Relaxed structures from a DFT study of interstitial H near the interface of SiO2 on Si(110)

They can include metastable forms and reference structures, such as a clean host or a free molecule. Learned potentials proposed many of the starting structures, and made any amorphous part.

A periodic cell (H7O73Si152, charge -1), relaxed in r2SCAN:
232
Lattice="10.8886 0 0 0 11.5491 0 -0.1241 0.8352 31.0585" pbc="T T T"
Si 1.435 4.101 0.514
Si 1.486 0.342 0.588
Si 6.792 0.422 0.744
Si 8.3 2.243 0.682
Si 2.878 2.253 0.714
Si 2.858 6.017 0.697
Si 7.98 6.054 0.658
Si 1.483 7.909 0.73
Si 2.744 9.903 0.724
Si 8.053 9.975 0.779
Si 6.823 4.033 0.904
Si 6.724 8.032 0.853
Si 0.022 0.338 2.516
Si 0.023 4.117 2.478
Si 9.543 6.055 2.464
Si 9.503 2.222 2.639
Si 0 7.988 2.575
Si 9.54 9.945 2.605
Si 5.435 0.294 2.66
Si 4.074 2.215 2.732
Si 4.089 6.023 2.705
Si 4.049 9.933 2.689
Si 5.438 4.118 2.756
Si 5.384 7.998 2.753
Si 1.319 0.291 4.512
Si 1.318 4.144 4.482
Si 8.19 6.053 4.459
Si 1.324 7.994 4.541
Si 8.185 9.924 4.547
Si 6.826 0.302 4.558
Si 2.667 2.215 4.585
Si 8.217 2.211 4.599
Si 6.842 4.123 4.61
Si 2.672 6.065 4.566
Si 6.836 7.986 4.584
Si 2.677 9.921 4.579
Si -0.019 4.136 6.437
Si 9.511 6.061 6.424
Si -0.017 0.288 6.466
Si 5.44 0.289 6.466
Si 4.071 2.215 6.478
Si 9.518 2.209 6.53
Si 5.441 4.14 6.495
Si 4.072 6.063 6.47
Si -0.022 7.986 6.473
Si 5.444 7.985 6.49
Si 4.074 9.911 6.481
Si 9.515 9.913 6.486
Si 1.355 0.281 8.386
Si 6.783 0.285 8.403
Si 2.71 2.211 8.397
Si 8.149 2.208 8.429
Si 1.349 4.138 8.364
Si 6.788 4.134 8.419
Si 2.714 6.062 8.394
Si 8.147 6.061 8.36
Si 1.351 7.983 8.396
Si 6.786 7.984 8.421
Si 2.717 9.906 8.411
Si 8.145 9.911 8.402
Si -0.014 0.28 10.314
Si 5.422 0.281 10.324
Si 4.061 2.207 10.325
Si 9.512 2.205 10.334
Si -0.019 4.135 10.291
Si 5.423 4.134 10.334
Si 4.066 6.061 10.323
Si 9.509 6.061 10.284
Si -0.011 7.982 10.323
Si 4.064 9.903 10.348
Si 9.515 9.905 10.317
Si 5.43 7.983 10.352
Si 2.685 2.203 12.236
Si 8.145 2.201 12.244
Si 1.335 4.138 12.219
Si 6.789 4.132 12.248
Si 2.702 6.06 12.239
Si 8.149 6.06 12.211
Si 8.161 9.903 12.242
Si 1.334 11.82 12.249
Si 6.79 11.818 12.239
Si 1.338 7.983 12.266
Si 6.789 7.989 12.281
Si 2.704 9.904 12.278
Si 4.067 2.184 14.134
Si 9.52 2.195 14.141
Si -0.026 4.126 14.14
Si 4.082 6.073 14.147
Si 9.502 6.063 14.131
Si 5.41 4.116 14.157
Si -0.021 7.981 14.201
Si 5.42 7.997 14.217
Si 4.039 9.906 14.23
Si 9.498 9.895 14.181
Si -0.022 11.818 14.18
Si 5.421 11.824 14.155
Si 1.451 4.107 15.974
Si 2.706 6.068 16.038
Si 8.078 6.051 15.999
Si 2.76 2.162 16.073
Si 8.209 2.2 16.072
Si 6.784 4.096 16.059
Si 8.083 9.906 16.07
Si 1.313 11.846 16.126
Si 6.783 11.854 16.069
Si 1.294 7.971 16.17
Si 6.711 7.987 16.198
Si 2.668 9.9 16.181
Si 9.499 5.938 17.825
Si 0.171 4.188 17.879
Si 4.11 2.177 18.012
Si 9.624 2.332 17.978
Si 5.439 4.108 17.995
Si 4.019 5.984 17.969
Si 10.683 7.959 18.028
Si 9.41 9.956 17.983
Si 5.453 11.797 18.006
Si -0.055 11.818 18.07
Si 5.282 7.932 18.154
Si 3.996 9.967 18.156
O 8.578 5.525 19.141
H 3.214 2.191 19.209
O 8.608 2.78 19.207
O 1.002 4.329 19.315
O 3.096 5.94 19.333
O 6.427 11.719 19.336
O 6.351 4.129 19.375
O 8.511 10.069 19.371
O 0.865 11.598 19.423
O 3.135 10.262 19.545
O 6.074 7.659 19.595
Si 7.926 4.16 19.727
Si 1.912 5.317 20.229
Si 0.289 7.908 20.314
Si 7.409 10.839 20.266
Si 1.781 10.643 20.363
O 1.042 6.549 20.815
O 1.068 9.255 20.776
H 9.853 7.932 20.962
Si 6.075 8.178 21.12
O 6.607 9.708 21.101
O 8.165 4.197 21.297
O 8.076 11.868 21.317
O 2.521 4.485 21.461
O 2.009 11.444 21.735
O 4.592 8.198 21.788
O 6.964 7.202 22.083
O 3.161 2.079 22.384
O 4.977 3.997 22.393
Si 3.384 3.676 22.536
Si 8.707 4.619 22.737
Si 7.711 0.833 22.807
O 6.641 2.034 22.802
O 9.178 6.176 22.814
Si 2.125 0.965 22.936
O 9.968 3.703 23.123
Si 8.096 7.306 23.256
O 0.741 1.698 23.35
Si 6.101 3.418 23.426
Si 4.415 8.322 23.397
O 8.393 8.907 23.375
O 9.067 1.258 23.549
O 7 11.19 23.604
O 7.389 4.376 23.675
O 3.174 9.261 23.779
Si 10.245 2.3 23.89
O 4.096 6.841 23.996
O 5.796 8.929 24.009
O 2.93 4.03 24.059
Si 7.208 9.714 24.179
O 2.675 11.757 24.261
O 0.765 10.075 24.649
O 5.327 3.237 24.848
O 7.832 6.947 24.834
Si 2.365 10.249 24.784
H 0.303 9.26 24.864
Si 3.875 3.76 25.362
O 10.196 2.607 25.484
Si 3.592 6.662 25.534
O 1.986 6.904 25.645
O 7.602 9.864 25.737
O 9.299 5.036 25.911
Si 8.852 6.584 26.047
O 10.288 7.379 25.954
O 3.993 5.201 26.102
O 3.218 2.642 26.303
O 4.364 7.815 26.346
O 2.854 9.984 26.31
H 6.811 12.197 26.421
Si 9.413 3.556 26.54
Si 0.794 7.029 26.731
O 7.885 3.085 26.827
Si 6.809 10.791 26.824
O 5.303 10.259 26.916
Si 4.08 9.238 27.069
O 8.121 6.931 27.434
O 1.31 1.216 27.518
O 0.689 5.69 27.594
Si 2.549 2.231 27.708
O 1.145 8.201 27.771
O 10.23 3.568 27.966
Si 7.221 3.27 28.312
O 7.498 10.601 28.267
O 9.862 11.878 28.325
O 1.976 3.573 28.41
O 5.64 2.998 28.494
O 9.768 9.291 28.499
Si 0.609 4.416 28.571
O 3.916 8.835 28.624
O 3.609 1.478 28.676
O 7.471 4.804 28.741
Si 0.539 12.024 28.731
Si 7.425 6.416 28.804
O 5.9 6.986 28.869
Si 0.436 9.097 28.901
O 1.164 10.545 28.924
Si 8.961 10.64 28.902
O 7.913 2.104 29.191
H 8.874 2.125 29.257
Si 4.737 2.206 29.6
Si 4.789 7.901 29.636
O 0.642 1.278 30.136
O 0.471 4.859 30.118
O 8.291 6.909 30.089
O 3.753 6.951 30.441
O 0.52 8.473 30.377
O 5.617 1.195 30.486
O 8.912 10.754 30.5
O 3.92 3.193 30.592
O 5.565 8.916 30.616
H 3.571 10.731 30.643
H 5.77 4.906 30.8

A periodic cell (H7O73Si152, net moment 1 μB), relaxed in r2SCAN:
232
Lattice="10.8886 0 0 0 11.5491 0 -0.1241 0.8352 31.0585" pbc="T T T"
Si 1.515 4.109 0.54
Si 6.728 0.183 0.642
Si 1.514 0.318 0.615
Si 7.929 2.252 0.614
Si 7.944 6.066 0.627
Si 2.868 6.049 0.687
Si 1.444 7.898 0.665
Si 2.729 9.866 0.698
Si 2.905 2.218 0.754
Si 8.117 9.808 0.815
Si 6.626 4.16 0.879
Si 6.657 8.004 0.882
Si 9.5 2.205 2.425
Si 0.026 4.122 2.433
Si 9.51 6.042 2.44
Si 0.019 0.305 2.486
Si -0.002 7.95 2.539
Si 9.56 9.908 2.635
Si 5.434 0.233 2.698
Si 4.058 6.034 2.712
Si 4.032 9.893 2.663
Si 4.091 2.175 2.754
Si 5.382 4.119 2.811
Si 5.376 7.974 2.8
Si 8.193 2.195 4.445
Si 1.302 0.279 4.498
Si 1.302 4.114 4.461
Si 8.192 6.04 4.454
Si 1.311 7.969 4.516
Si 6.832 0.268 4.56
Si 2.664 2.189 4.589
Si 6.842 4.118 4.603
Si 2.649 6.04 4.564
Si 6.837 7.968 4.607
Si 2.66 9.904 4.554
Si 8.191 9.897 4.56
Si -0.024 0.272 6.449
Si 9.508 2.192 6.412
Si -0.025 4.116 6.416
Si 9.513 6.046 6.416
Si 5.431 0.274 6.461
Si 4.064 2.199 6.481
Si 5.438 4.12 6.491
Si 4.063 6.04 6.459
Si -0.02 7.97 6.46
Si 5.43 7.968 6.493
Si 4.061 9.897 6.459
Si 9.516 9.894 6.491
Si 8.141 2.196 8.346
Si 1.343 4.121 8.35
Si 8.143 6.049 8.35
Si 1.35 0.271 8.373
Si 6.778 0.271 8.391
Si 2.708 2.198 8.398
Si 6.785 4.122 8.409
Si 2.71 6.043 8.384
Si 1.352 7.969 8.382
Si 6.777 7.97 8.419
Si 2.712 9.896 8.396
Si 8.138 9.895 8.398
Si 4.06 2.198 10.323
Si 9.507 2.194 10.27
Si -0.025 4.125 10.273
Si 5.423 4.123 10.328
Si 4.063 6.048 10.313
Si 9.506 6.053 10.274
Si -0.012 7.972 10.311
Si 5.425 7.973 10.349
Si 4.061 9.895 10.334
Si 9.512 9.893 10.309
Si -0.019 11.819 10.297
Si 5.42 11.82 10.316
Si 2.682 2.197 12.231
Si 8.144 2.193 12.196
Si 1.331 4.131 12.204
Si 6.79 4.125 12.24
Si 2.699 6.052 12.228
Si 8.149 6.054 12.204
Si 8.16 9.895 12.235
Si 1.332 11.815 12.234
Si 6.79 11.81 12.229
Si 1.337 7.976 12.255
Si 6.787 7.983 12.277
Si 2.701 9.899 12.267
Si 4.069 2.183 14.127
Si 9.52 2.192 14.101
Si -0.026 4.123 14.127
Si 4.083 6.069 14.134
Si 9.501 6.06 14.126
Si 5.42 11.822 14.146
Si 5.412 4.113 14.154
Si -0.019 7.976 14.193
Si 5.418 7.994 14.211
Si 4.038 9.904 14.222
Si 9.499 9.891 14.173
Si -0.022 11.816 14.165
Si 8.207 2.201 16.033
Si 1.456 4.106 15.96
Si 2.714 6.066 16.029
Si 8.072 6.052 15.994
Si 2.769 2.164 16.071
Si 6.781 4.096 16.063
Si 8.078 9.907 16.058
Si 1.322 11.849 16.108
Si 6.781 11.855 16.061
Si 1.3 7.969 16.161
Si 6.705 7.99 16.196
Si 2.671 9.9 16.179
Si 9.498 5.94 17.817
Si 9.628 2.331 17.936
Si 0.17 4.193 17.862
Si 4.116 2.183 18.018
Si 5.449 4.113 18.019
Si 4.025 5.99 17.968
Si 10.678 7.963 18.012
Si 9.413 9.963 17.963
Si -0.054 11.823 18.043
Si 5.457 11.8 18.009
Si 5.281 7.941 18.162
Si 3.989 9.978 18.168
O 8.586 2.764 19.146
O 8.588 5.517 19.138
H 3.208 2.188 19.205
O 0.996 4.337 19.299
O 3.077 5.964 19.313
O 6.432 11.714 19.336
O 6.364 4.137 19.401
O 8.53 10.088 19.359
O 0.856 11.611 19.402
O 6.082 7.666 19.598
O 3.126 10.289 19.553
Si 7.949 4.143 19.722
Si 1.895 5.338 20.211
Si 0.271 7.926 20.3
Si 7.429 10.846 20.263
Si 1.76 10.665 20.361
O 1.019 6.564 20.795
O 1.052 9.271 20.763
H 9.832 7.951 20.943
Si 6.1 8.184 21.125
O 6.65 9.706 21.106
O 8.276 4.129 21.279
O 8.088 11.879 21.315
O 2.509 4.524 21.449
O 1.945 11.47 21.738
O 4.62 8.223 21.798
O 6.974 7.203 22.093
O 3.096 2.11 22.357
O 4.959 3.984 22.362
Si 3.362 3.697 22.515
Si 8.727 4.601 22.737
Si 7.707 0.831 22.806
O 6.611 2.01 22.796
O 9.185 6.162 22.804
Si 2.087 0.99 22.94
O 9.973 3.725 23.245
Si 8.099 7.274 23.277
O 0.719 1.701 23.44
Si 6.083 3.41 23.394
Si 4.448 8.339 23.407
O 8.415 8.868 23.439
O 9.043 1.28 23.566
O 7.372 4.369 23.62
O 7.029 11.171 23.606
O 3.198 9.272 23.78
Si 10.216 2.299 23.975
O 2.932 4.064 24.043
O 4.142 6.86 24.013
O 5.82 8.931 24.048
Si 7.236 9.709 24.213
O 2.704 11.786 24.238
H 0.359 9.244 24.64
O 0.788 10.102 24.617
O 5.327 3.256 24.831
O 7.825 6.856 24.839
Si 2.389 10.282 24.755
Si 3.877 3.788 25.34
Si 3.599 6.68 25.533
O 10.116 2.546 25.582
O 1.987 6.903 25.582
O 7.623 9.887 25.772
O 10.285 7.195 25.924
O 9.085 4.906 26.133
O 3.998 5.218 26.102
Si 8.81 6.5 26.08
O 3.209 2.671 26.282
O 2.87 10.062 26.29
O 4.31 7.837 26.396
H 6.797 12.217 26.431
Si 9.457 3.456 26.749
Si 0.819 7.025 26.69
Si 6.816 10.815 26.846
O 5.323 10.252 26.952
Si 4.055 9.287 27.071
O 8.12 2.827 27.425
O 8.123 7.057 27.428
O 1.312 1.307 27.587
O 1.132 8.287 27.64
Si 2.602 2.272 27.714
O 0.852 5.758 27.663
O 10.463 3.586 28.012
O 7.495 10.669 28.311
O 9.781 9.332 28.413
O 9.822 11.944 28.443
O 2.157 3.63 28.482
O 3.708 1.488 28.602
Si 0.782 4.468 28.608
O 7.161 4.978 28.587
O 3.831 8.953 28.643
Si 7.425 3.407 28.773
Si 7.351 6.56 28.75
O 5.883 7.233 28.846
Si 0.45 9.142 28.814
Si 0.516 12.094 28.77
O 5.981 2.717 28.94
O 1.144 10.604 28.91
Si 8.97 10.637 28.922
Si 4.726 8.039 29.641
Si 4.745 2.039 29.712
O 8.353 3.199 30.1
O 8.251 6.905 30.07
O 0.66 1.313 30.191
O 0.562 4.881 30.156
O 0.554 8.465 30.275
O 3.744 7.011 30.424
O 8.956 10.537 30.537
H 7.676 0.955 30.565
O 3.958 3.103 30.646
H 3.501 10.68 30.584
O 5.304 0.859 30.66
O 5.471 9.017 30.688
H 5.563 5.049 30.788

A periodic cell (H7O73Si152, charge +1), relaxed in r2SCAN:
232
Lattice="10.8886 0 0 0 11.5491 0 -0.1241 0.8352 31.0585" pbc="T T T"
Si 1.512 4.107 0.516
Si 1.49 0.3 0.606
Si 7.936 2.177 0.646
Si 7.989 6.08 0.623
Si 2.887 2.204 0.737
Si 2.884 6.033 0.69
Si 1.462 7.887 0.683
Si 2.736 9.866 0.695
Si 6.673 4.147 0.837
Si 6.698 8.022 0.805
Si 6.596 0.257 0.874
Si 8.008 9.963 0.913
Si 9.51 2.209 2.445
Si 0.039 4.121 2.429
Si 0.03 0.313 2.505
Si 9.525 6.041 2.45
Si 0.014 7.947 2.554
Si 9.575 9.907 2.638
Si 4.09 6.05 2.698
Si 3.995 9.888 2.689
Si 5.32 0.266 2.794
Si 4.022 2.218 2.776
Si 5.402 4.116 2.774
Si 5.407 8.014 2.753
Si 1.306 0.283 4.521
Si 8.189 2.2 4.46
Si 1.293 4.139 4.473
Si 8.19 6.041 4.455
Si 1.305 7.966 4.542
Si 6.819 0.28 4.586
Si 2.636 2.216 4.624
Si 6.834 4.12 4.594
Si 2.669 6.052 4.559
Si 6.835 7.973 4.591
Si 2.644 9.895 4.583
Si 8.181 9.906 4.562
Si 9.507 2.201 6.424
Si 10.855 4.133 6.426
Si 9.496 6.052 6.429
Si 5.427 0.279 6.489
Si 10.859 0.278 6.462
Si 4.062 2.207 6.497
Si 5.437 4.125 6.492
Si 4.064 6.046 6.465
Si 5.43 7.973 6.488
Si 10.857 7.968 6.478
Si 4.061 9.9 6.474
Si 9.512 9.9 6.495
Si 1.35 0.275 8.383
Si 6.778 0.277 8.411
Si 2.704 2.204 8.411
Si 8.14 2.201 8.358
Si 1.341 4.127 8.357
Si 6.78 4.125 8.414
Si 2.709 6.048 8.39
Si 8.134 6.053 8.363
Si 1.348 7.971 8.394
Si 6.773 7.975 8.421
Si 2.709 9.897 8.408
Si 8.134 9.898 8.404
Si 4.058 2.2 10.335
Si 9.508 2.197 10.279
Si -0.026 4.128 10.281
Si 5.42 4.124 10.335
Si 4.062 6.05 10.32
Si 9.504 6.054 10.282
Si -0.014 7.973 10.322
Si 4.059 9.897 10.345
Si 9.513 9.894 10.314
Si -0.02 11.821 10.306
Si 5.417 11.823 10.332
Si 5.421 7.976 10.352
Si 2.68 2.197 12.242
Si 8.144 2.194 12.204
Si 1.331 4.131 12.211
Si 6.79 4.125 12.247
Si 2.699 6.052 12.236
Si 8.147 6.054 12.21
Si 8.159 9.895 12.24
Si 1.332 11.815 12.243
Si 6.791 11.81 12.24
Si 1.337 7.976 12.264
Si 6.788 7.983 12.278
Si 2.699 9.899 12.276
Si 4.071 2.181 14.136
Si 9.521 2.189 14.107
Si -0.026 4.121 14.133
Si 4.085 6.066 14.142
Si 9.501 6.058 14.13
Si 5.413 4.111 14.162
Si -0.02 7.974 14.2
Si 5.418 7.992 14.212
Si 4.04 9.902 14.228
Si 9.5 9.889 14.177
Si -0.021 11.813 14.174
Si 5.42 11.819 14.156
Si 8.207 2.195 16.037
Si 1.46 4.103 15.964
Si 8.073 6.05 15.995
Si 2.718 6.062 16.039
Si 2.772 2.162 16.078
Si 6.785 4.091 16.07
Si 8.078 9.903 16.06
Si 1.326 11.845 16.117
Si 6.779 11.85 16.071
Si 1.305 7.964 16.165
Si 6.706 7.985 16.194
Si 2.673 9.896 16.184
Si 9.502 5.936 17.816
Si 9.632 2.324 17.937
Si 0.171 4.188 17.862
Si 4.117 2.179 18.027
Si 5.455 4.106 18.029
Si 4.03 5.98 17.981
Si 10.685 7.959 18.014
Si 9.419 9.956 17.962
Si 5.452 11.793 18.018
Si -0.05 11.817 18.052
Si 5.285 7.935 18.161
Si 3.987 9.967 18.176
O 8.586 2.757 19.143
O 8.588 5.515 19.134
H 3.207 2.187 19.212
O 0.995 4.33 19.301
O 3.091 5.941 19.333
O 6.432 11.708 19.344
O 6.369 4.132 19.413
O 8.534 10.079 19.357
O 0.851 11.599 19.418
O 6.106 7.668 19.588
O 3.113 10.261 19.562
Si 7.957 4.139 19.718
Si 1.897 5.322 20.218
Si 0.272 7.91 20.302
Si 7.436 10.841 20.259
Si 1.754 10.646 20.369
O 1.028 6.554 20.803
O 1.032 9.262 20.796
H 9.83 7.924 20.94
Si 6.114 8.182 21.113
O 6.665 9.703 21.116
O 8.31 4.125 21.272
O 8.106 11.874 21.309
O 2.492 4.492 21.461
O 4.627 8.217 21.774
O 1.941 11.443 21.759
O 6.981 7.205 22.095
O 3.116 2.084 22.385
O 4.956 3.979 22.358
Si 3.362 3.679 22.52
Si 8.743 4.602 22.73
Si 7.713 0.833 22.791
O 6.62 2.013 22.781
O 9.194 6.165 22.817
Si 2.095 0.971 22.952
O 9.983 3.726 23.259
Si 8.095 7.266 23.284
O 0.72 1.683 23.432
Si 6.094 3.414 23.376
Si 4.441 8.333 23.377
O 8.413 8.862 23.473
O 9.045 1.275 23.568
O 7.38 4.373 23.599
O 7.03 11.174 23.591
O 3.194 9.272 23.749
H 0.354 9.62 23.937
Si 10.224 2.292 23.967
O 4.128 6.857 23.988
O 5.804 8.936 24.033
O 2.942 4.047 24.055
Si 7.216 9.712 24.202
O 2.669 11.75 24.264
O 0.785 9.893 24.75
O 5.356 3.266 24.826
O 7.793 6.83 24.839
Si 2.369 10.232 24.759
Si 3.911 3.801 25.336
Si 3.616 6.693 25.519
O 10.144 2.517 25.582
O 2.017 6.964 25.619
O 7.551 9.926 25.779
O 10.27 7.094 25.877
O 9.025 4.843 26.129
O 4.014 5.233 26.094
Si 8.789 6.443 26.058
H 6.629 0.72 26.305
O 3.279 2.689 26.315
O 2.837 10.007 26.3
O 4.379 7.845 26.352
Si 9.468 3.416 26.742
Si 0.791 7.018 26.662
Si 6.713 10.892 26.782
O 5.265 10.277 27.028
Si 4.04 9.252 27.069
O 8.15 2.748 27.43
O 8.138 7.021 27.422
O 1.408 1.297 27.597
O 0.905 5.732 27.62
Si 2.677 2.287 27.738
O 0.937 8.27 27.669
O 10.482 3.574 28.003
O 7.451 10.877 28.248
O 9.893 11.996 28.236
O 2.177 3.611 28.53
O 3.754 1.475 28.639
Si 0.801 4.468 28.589
O 3.817 8.835 28.624
O 9.64 9.397 28.628
O 7.429 4.924 28.738
Si 0.564 12.081 28.716
Si 7.474 3.325 28.784
Si 7.429 6.526 28.776
Si 8.935 10.82 28.766
O 5.943 2.834 28.865
O 5.911 7.098 28.858
Si 0.352 9.13 28.869
O 1.103 10.569 28.889
Si 4.758 7.955 29.613
Si 4.817 2.055 29.705
O 8.313 2.847 30.11
O 0.554 4.899 30.133
O 8.311 6.983 30.073
O 0.505 1.202 30.209
O 0.489 8.482 30.333
O 3.786 6.965 30.447
O 8.897 11.175 30.464
O 5.54 0.891 30.568
O 5.527 8.988 30.598
H 3.543 10.705 30.602
H 9.472 11.954 30.624
O 4.018 3.036 30.712
H 5.603 5.027 30.754

A periodic cell (H7O73Si152, charge +1), relaxed in r2SCAN:
232
Lattice="10.8886 0 0 0 11.5491 0 -0.1241 0.8352 31.0585" pbc="T T T"
Si 1.507 4.108 0.531
Si 7.933 2.148 0.643
Si 7.967 6.086 0.635
Si 1.519 0.315 0.739
Si 2.873 6.044 0.677
Si 1.424 7.883 0.679
Si 2.714 9.854 0.676
Si 6.627 0.2 0.847
Si 2.908 2.224 0.759
Si 6.68 4.131 0.829
Si 6.688 8.035 0.842
Si 8.076 9.928 0.793
Si 0.028 4.117 2.439
Si 10.869 0.293 2.547
Si 9.492 2.209 2.454
Si 9.513 6.037 2.451
Si -0.004 7.949 2.562
Si 9.531 9.888 2.619
Si 4.074 6.039 2.693
Si 3.983 9.893 2.683
Si 5.345 0.251 2.77
Si 4.047 2.204 2.791
Si 5.406 4.115 2.767
Si 5.38 8 2.758
Si 1.301 0.279 4.535
Si 8.174 2.192 4.469
Si 1.286 4.127 4.479
Si 8.179 6.04 4.457
Si 1.299 7.957 4.539
Si 6.811 0.265 4.587
Si 2.636 2.208 4.624
Si 6.827 4.118 4.597
Si 2.659 6.04 4.557
Si 6.816 7.969 4.594
Si 2.634 9.89 4.579
Si 8.173 9.894 4.56
Si 9.496 2.194 6.43
Si 10.845 4.125 6.428
Si 9.488 6.047 6.429
Si 5.42 0.271 6.489
Si 10.846 0.27 6.47
Si 4.056 2.2 6.5
Si 5.429 4.119 6.494
Si 4.055 6.038 6.464
Si 5.421 7.965 6.493
Si 10.851 7.962 6.476
Si 4.053 9.893 6.473
Si 9.502 9.89 6.493
Si 1.342 0.268 8.386
Si 6.77 0.268 8.411
Si 2.696 2.197 8.412
Si 8.13 2.194 8.362
Si 1.332 4.12 8.358
Si 6.774 4.119 8.416
Si 2.701 6.04 8.39
Si 8.128 6.047 8.364
Si 1.341 7.964 8.394
Si 6.766 7.968 8.424
Si 2.702 9.89 8.407
Si 8.128 9.89 8.405
Si 4.051 2.193 10.335
Si 9.501 2.19 10.281
Si -0.033 4.121 10.283
Si 5.413 4.118 10.336
Si 4.055 6.043 10.319
Si 9.498 6.048 10.283
Si -0.021 7.966 10.322
Si 4.053 9.89 10.345
Si 9.506 9.887 10.315
Si -0.027 11.814 10.309
Si 5.41 11.816 10.332
Si 5.415 7.969 10.354
Si 2.675 2.191 12.242
Si 8.137 2.187 12.205
Si 1.326 4.125 12.211
Si 6.785 4.119 12.247
Si 2.693 6.045 12.235
Si 8.142 6.048 12.211
Si 8.154 9.889 12.24
Si 1.326 11.808 12.244
Si 6.785 11.804 12.24
Si 1.331 7.969 12.263
Si 6.782 7.977 12.279
Si 2.693 9.892 12.276
Si 4.067 2.175 14.136
Si 9.516 2.184 14.107
Si -0.031 4.115 14.134
Si 4.08 6.06 14.139
Si 9.497 6.052 14.13
Si 5.408 4.105 14.161
Si -0.025 7.968 14.2
Si 5.413 7.987 14.212
Si 4.035 9.896 14.228
Si 9.495 9.884 14.177
Si -0.026 11.808 14.175
Si 5.415 11.813 14.156
Si 8.203 2.19 16.037
Si 1.456 4.098 15.963
Si 8.069 6.044 15.996
Si 2.714 6.056 16.035
Si 2.768 2.156 16.078
Si 6.78 4.086 16.07
Si 8.074 9.898 16.059
Si 1.322 11.84 16.117
Si 6.776 11.844 16.071
Si 1.302 7.959 16.164
Si 6.703 7.981 16.193
Si 2.669 9.89 16.184
Si 9.498 5.932 17.817
Si 9.628 2.32 17.937
Si 0.167 4.183 17.862
Si 4.114 2.174 18.027
Si 5.45 4.102 18.028
Si 4.027 5.977 17.975
Si 10.683 7.954 18.013
Si 9.417 9.951 17.96
Si 5.45 11.788 18.019
Si -0.053 11.812 18.051
Si 5.284 7.93 18.159
Si 3.985 9.962 18.176
O 8.582 2.752 19.143
O 8.587 5.51 19.136
H 3.203 2.183 19.212
O 0.992 4.327 19.3
O 3.083 5.946 19.323
O 6.429 11.702 19.345
O 6.365 4.129 19.411
O 8.532 10.073 19.355
O 0.848 11.595 19.418
O 6.107 7.66 19.585
O 3.111 10.255 19.561
Si 7.953 4.134 19.717
Si 1.895 5.322 20.212
Si 0.27 7.907 20.301
Si 7.436 10.835 20.259
Si 1.752 10.642 20.368
O 1.025 6.551 20.803
O 1.029 9.259 20.797
H 9.827 7.921 20.938
Si 6.119 8.171 21.111
O 6.666 9.694 21.113
O 8.301 4.118 21.273
O 8.108 11.87 21.306
O 2.502 4.493 21.45
O 4.633 8.202 21.775
O 1.941 11.44 21.757
O 6.991 7.194 22.089
O 3.117 2.086 22.376
O 4.965 3.974 22.353
Si 3.37 3.68 22.509
Si 8.745 4.596 22.726
Si 7.716 0.824 22.79
O 6.627 2.008 22.784
O 9.205 6.156 22.809
Si 2.1 0.97 22.947
O 9.984 3.716 23.251
Si 8.11 7.262 23.274
O 0.726 1.679 23.435
Si 6.101 3.411 23.375
Si 4.454 8.325 23.379
O 8.429 8.858 23.448
O 9.05 1.263 23.568
O 7.386 4.37 23.605
O 7.031 11.163 23.582
O 3.214 9.273 23.753
H 0.361 9.639 23.939
Si 10.226 2.285 23.963
O 2.947 4.053 24.042
O 4.13 6.853 23.994
O 5.825 8.916 24.027
Si 7.233 9.702 24.191
O 2.682 11.754 24.256
O 5.358 3.266 24.822
O 7.822 6.837 24.836
O 0.803 9.896 24.751
Si 2.387 10.236 24.756
Si 3.912 3.802 25.324
Si 3.619 6.692 25.525
O 10.147 2.52 25.579
O 2.018 6.952 25.628
O 7.589 9.907 25.759
O 10.278 7.139 25.92
O 9.067 4.867 26.136
O 4.014 5.227 26.096
Si 8.804 6.466 26.07
H 6.699 0.71 26.281
O 3.267 2.684 26.29
O 2.848 10.019 26.3
O 4.378 7.843 26.36
Si 9.48 3.429 26.736
Si 0.808 7.051 26.685
Si 6.76 10.881 26.766
O 5.288 10.29 26.954
Si 4.066 9.269 27.056
O 8.164 2.774 27.436
O 8.121 7.018 27.426
O 1.406 1.299 27.59
Si 2.688 2.292 27.722
O 0.892 5.767 27.659
O 1.017 8.303 27.683
O 10.505 3.561 28.001
O 7.451 10.846 28.236
O 9.84 11.996 28.276
O 2.187 3.618 28.508
O 9.678 9.407 28.507
O 3.771 1.489 28.616
Si 0.814 4.477 28.586
O 3.857 8.882 28.619
Si 0.511 12.058 28.634
Si 7.509 3.332 28.806
O 7.442 4.93 28.77
Si 7.426 6.535 28.791
O 5.988 2.819 28.919
O 5.905 7.098 28.871
Si 0.347 9.143 28.86
Si 8.903 10.777 28.871
O 1.094 10.606 28.962
Si 4.758 7.971 29.618
Si 4.826 2.041 29.711
O 8.396 2.864 30.117
O 0.55 4.838 30.145
O 8.303 7.007 30.085
O 0.465 1.337 30.172
H 10.556 1.905 30.217
O 0.464 8.483 30.322
O 3.752 6.981 30.42
O 8.866 10.938 30.474
O 5.509 0.861 30.573
O 5.508 8.982 30.632
H 3.509 10.741 30.577
O 4.001 3.021 30.702
H 5.591 5.018 30.762
